Relaxed structures: C2/c Pd5B2(100) on F-43m AlSb(110)

4 cells of Pd5B2(100) on 4 of AlSb(110), with [011] along [1-1-2]; the film is strained by +4.0% and −4.9% in the plane and +1.4% along its normal. The learned potential PET-MAD placed the film on the substrate, for up to three pairs of terminations. DFT then relaxed up to 6 Å on each side of the interface, with the rest of the substrate held and the rest of the film rigid, and the same atoms of each slab alone.

The strained slab of C2/c Pd5B2(100) alone (32 B and 80 Pd atoms), relaxed in r2SCAN+rVV10:
112
Lattice="4.3594 6.1652 0 -13.0783 6.1652 0 0 0 25.6" pbc="T T F"
Pd 1.474 3.11 7.03
Pd -5.065 6.192 7.03
Pd 0.384 7.733 7.03
Pd -6.155 10.816 7.03
Pd -1.011 1.319 7.116
Pd -7.55 4.401 7.116
Pd -2.1 5.943 7.116
Pd -8.639 9.026 7.116
B -0.543 3.309 7.481
B -3.782 4.72 7.51
B 1.666 6.26 7.51
B -7.082 6.392 7.481
B -10.322 7.802 7.509
B -1.633 7.934 7.481
B -4.873 9.343 7.51
B -8.172 11.017 7.481
Pd -2.404 3.463 8.336
Pd 3.045 5.004 8.337
Pd -8.943 6.545 8.336
Pd -3.494 8.086 8.336
Pd -5.287 3.545 8.351
Pd 0.162 5.086 8.352
Pd -11.826 6.628 8.351
Pd -6.377 8.168 8.352
Pd -0.098 2.558 9.516
Pd -6.638 5.641 9.516
Pd -3.731 5.589 9.534
Pd 1.718 7.131 9.534
Pd -1.188 7.182 9.516
Pd -10.27 8.672 9.534
Pd -4.821 10.213 9.534
Pd -7.727 10.265 9.516
B -1.801 2.602 10.807
B -5.192 4.662 10.805
B -8.34 5.684 10.807
B 0.257 6.203 10.805
B -2.89 7.226 10.807
B -11.732 7.744 10.805
B -6.282 9.285 10.805
B -9.43 10.308 10.807
Pd -3.912 3.045 10.922
Pd 1.538 4.586 10.922
Pd -1.394 4.683 10.907
Pd -10.451 6.127 10.922
Pd 4.056 6.224 10.907
Pd -5.002 7.669 10.922
Pd -7.933 7.766 10.907
Pd -2.484 9.307 10.907
Pd -0.034 2.5 12.205
Pd -6.573 5.583 12.205
Pd -3.674 5.678 12.234
Pd -1.123 7.124 12.205
Pd 1.775 7.219 12.234
Pd -10.213 8.761 12.234
Pd -7.663 10.207 12.205
Pd -4.764 10.302 12.234
Pd -2.347 3.502 13.491
Pd -5.269 3.567 13.458
Pd 3.103 5.043 13.491
Pd 0.18 5.108 13.458
Pd -11.808 6.649 13.458
Pd -8.886 6.584 13.491
Pd -3.437 8.126 13.491
Pd -6.359 8.191 13.458
B -0.826 0.946 13.713
B -3.984 1.956 13.675
B 1.466 3.497 13.675
B -7.365 4.029 13.713
B -10.523 5.039 13.675
B -1.915 5.57 13.713
B -5.074 6.58 13.675
B -8.455 8.653 13.713
Pd 0.05 2.496 14.919
Pd -6.489 5.578 14.919
Pd -3.631 5.731 14.948
Pd -1.04 7.12 14.919
Pd 1.819 7.273 14.948
Pd -10.17 8.814 14.948
Pd -7.579 10.202 14.919
Pd -4.72 10.355 14.948
Pd -3.966 3.212 15.911
Pd -1.372 4.557 15.917
Pd 1.483 4.753 15.911
Pd 4.077 6.099 15.917
Pd -10.505 6.294 15.911
Pd -7.911 7.64 15.917
Pd -5.056 7.835 15.911
Pd -2.462 9.181 15.917
B 0.145 3.867 17.314
B -3.032 4.695 17.288
B 2.417 6.236 17.288
B -6.395 6.949 17.314
B -9.572 7.778 17.288
B -0.945 8.491 17.314
B -4.122 9.319 17.288
B -7.484 11.573 17.314
Pd -1.544 2.127 17.372
Pd 1.32 2.171 17.411
Pd -8.083 5.209 17.372
Pd -5.219 5.254 17.411
Pd -2.634 6.751 17.372
Pd 0.23 6.795 17.411
Pd -9.173 9.833 17.372
Pd -6.309 9.878 17.411
Pd -3.784 3.221 18.592
Pd -1.258 4.639 18.6
Pd 1.665 4.763 18.592
Pd 4.191 6.181 18.6
Pd -10.324 6.304 18.592
Pd -7.797 7.722 18.6
Pd -4.874 7.845 18.592
Pd -2.348 9.263 18.6
